Relaxed structures from a DFT study of interstitial Ta in Al2O3 (R-3c)

They can include metastable forms, forms that only their symmetry keeps from distorting, and reference structures, such as a clean host or a free molecule. Many lattices were held, and may come from another functional. Learned potentials proposed many of the starting structures, and made any amorphous part.

A supercell with the defect (76 Al, 114 O and 1 Ta atoms, charge +3), relaxed in r2SCAN:
191
Lattice="4.7596 10.9917 -4.3321 7.1393 -9.6178 -4.3321 -11.8989 -1.374 -4.3321" pbc="T T T"
Al 0.001 0.002 -11.072
Al 0.005 -2.741 -10.596
Al -2.365 1.378 -10.59
Al 2.367 1.383 -10.577
O -3.1 -5.364 -9.755
O -0.95 -4.105 -9.754
O 1.643 -2.857 -9.753
O -0.72 -1.256 -9.763
O -3.323 -0.004 -9.755
O 6.221 -0.001 -9.774
O -3.25 -2.797 -9.671
O 4.015 -1.254 -9.727
O 1.459 0.004 -9.744
O -0.73 1.247 -9.736
O 4.028 1.269 -9.735
O -3.126 2.837 -9.748
O 1.644 2.866 -9.738
O -0.948 4.042 -9.75
O -3.147 5.342 -9.744
Al 7.14 -1.374 -9.004
Al -4.733 -5.579 -8.925
Al 0.019 -5.499 -8.91
Al 2.367 -1.375 -8.905
Al -2.32 -1.311 -8.925
Al -0.005 2.719 -8.885
Al -4.766 2.764 -8.91
Al 4.76 2.758 -8.904
Al -2.468 6.809 -8.863
Al -4.759 -2.748 -8.503
Al -4.766 -8.273 -8.427
Al -2.288 -4.146 -8.41
Al 2.377 -4.122 -8.434
Al 0.029 0.007 -8.427
Al 4.735 0.005 -8.427
Al 9.538 0.019 -8.427
Al -4.783 0.09 -8.41
Al -2.389 4.096 -8.416
Al 2.374 4.098 -8.412
Al -4.775 8.261 -8.412
O -3.842 -9.616 -7.572
O -6.408 -8.361 -7.583
O -1.655 -8.349 -7.567
O -4.013 -6.768 -7.588
O 0.735 -6.751 -7.577
O -6.206 -5.549 -7.639
O -1.443 -5.501 -7.569
O 3.313 -5.481 -7.581
O -3.997 -4.203 -7.607
O 0.732 -4.237 -7.597
O 5.511 -4.203 -7.559
O -6.399 -2.68 -7.607
O -1.61 -2.601 -7.639
O 3.089 -2.636 -7.59
O 7.896 -2.635 -7.621
O -3.88 -1.362 -7.607
O 0.927 -1.37 -7.583
O 5.67 -1.399 -7.621
O 10.405 -1.371 -7.559
O -6.46 -0.094 -7.638
O -1.65 -0.093 -7.589
O 3.109 -0.115 -7.568
O 7.854 -0.089 -7.621
O -4.033 1.499 -7.57
O 0.73 1.479 -7.572
O 5.505 1.451 -7.56
O 10.247 1.487 -7.568
O -1.46 2.741 -7.566
O 3.309 2.737 -7.583
O -6.215 2.752 -7.597
O 8.073 2.765 -7.59
O -4.039 4.011 -7.578
O 0.724 3.994 -7.578
O 5.498 3.993 -7.58
O -6.428 5.609 -7.581
O -1.676 5.589 -7.557
O 3.125 5.583 -7.577
O -3.865 6.868 -7.577
O -6.422 8.132 -7.583
O -4.041 9.742 -7.578
O 0.966 6.807 -7.513
O -1.725 8.126 -7.512
Al 9.551 -2.8 -6.775
Al 4.7 -2.749 -6.775
Al 7.17 1.426 -6.775
Al -7.171 -6.897 -6.743
Al -2.352 -6.875 -6.722
Al 2.389 -6.85 -6.742
Al 0.04 -2.763 -6.743
Al -7.145 1.416 -6.743
Al -2.388 1.399 -6.722
Al 2.379 1.373 -6.74
Al -0.017 5.437 -6.722
Al -4.781 5.492 -6.742
Al 4.774 5.478 -6.742
Al -2.42 9.662 -6.722
Al 7.14 -1.374 -6.542
Al -4.779 -5.671 -6.273
Al 0.022 -5.505 -6.257
Al 4.765 -5.503 -6.264
Al 2.37 -1.365 -6.258
Al -7.28 -1.269 -6.273
Al -2.217 -1.304 -6.273
Al -9.521 2.733 -6.257
Al 4.752 2.747 -6.264
Al -4.761 2.77 -6.257
Al 7.122 6.856 -6.257
Al 2.396 -9.578 -6.224
Al -0.001 2.731 -6.244
Al 2.407 6.836 -6.224
Al -2.421 6.863 -6.224
Ta -4.759 -2.748 -5.99
O -5.669 -4.326 -5.465
O -2.938 -2.748 -5.465
O -5.67 -1.171 -5.465
O 4.048 -9.72 -5.395
O 1.654 -8.124 -5.401
O 6.415 -8.135 -5.412
O -0.923 -6.865 -5.41
O 3.845 -6.864 -5.421
O -3.125 -5.591 -5.421
O 1.665 -5.609 -5.423
O 6.413 -5.618 -5.43
O -0.672 -4.023 -5.413
O 4.061 -3.994 -5.422
O 1.487 -2.753 -5.416
O -8.038 -2.742 -5.42
O -10.237 -1.482 -5.406
O -0.646 -1.469 -5.418
O 4.045 -1.503 -5.423
O -3.114 0.088 -5.421
O 1.666 0.117 -5.404
O -7.923 0.175 -5.418
O -10.453 1.383 -5.403
O -5.698 1.429 -5.412
O -0.923 1.363 -5.407
O 3.829 1.378 -5.431
O -3.111 2.631 -5.41
O 1.648 2.634 -5.412
O 6.41 2.602 -5.422
O -7.878 2.664 -5.415
O -5.492 4.245 -5.423
O -0.732 4.226 -5.402
O 4.033 4.225 -5.42
O -3.309 5.493 -5.401
O 1.459 5.476 -5.395
O 6.21 5.485 -5.423
O -0.729 6.761 -5.443
O 4.037 6.752 -5.401
O 1.65 8.353 -5.443
O 6.417 8.354 -5.41
O 3.846 9.617 -5.402
O 6.344 -2.657 -5.339
O 6.428 -0.043 -5.34
Al 4.766 -8.232 -4.573
Al 2.37 -4.136 -4.578
Al -9.54 0.019 -4.553
Al 0.028 0.009 -4.553
Al 4.676 0.019 -4.593
Al -2.388 4.116 -4.572
Al 2.388 4.11 -4.573
Al 4.769 8.238 -4.572
Al -2.282 -4.169 -4.531
Al -4.767 0.107 -4.531
Al 2.383 -6.867 -4.102
Al 4.694 -2.815 -4.078
Al 0.028 -2.744 -4.084
Al -7.156 1.395 -4.084
Al -2.356 1.379 -4.08
Al 2.36 1.394 -4.095
Al 0.009 5.47 -4.095
Al 4.762 5.492 -4.102
Al -4.758 -2.748 -3.514
O 3.105 -5.385 -3.265
O 3.286 -0.01 -3.257
O -1.644 2.87 -3.251
O 3.104 2.86 -3.251
O 3.119 5.366 -3.257
O 0.927 -4.13 -3.246
O -1.622 -2.874 -3.225
O 3.099 -2.869 -3.238
O 0.738 -1.262 -3.234
O -3.997 -1.195 -3.18
O -6.219 0.031 -3.225
O -1.44 0.003 -3.246
O -4.017 1.288 -3.245
O 0.735 1.266 -3.24
O 0.926 4.122 -3.236
Al -2.32 -1.36 -2.39
Al 2.363 -1.396 -2.39
Al 0.003 2.746 -2.408
Al 0.016 0.007 -1.912
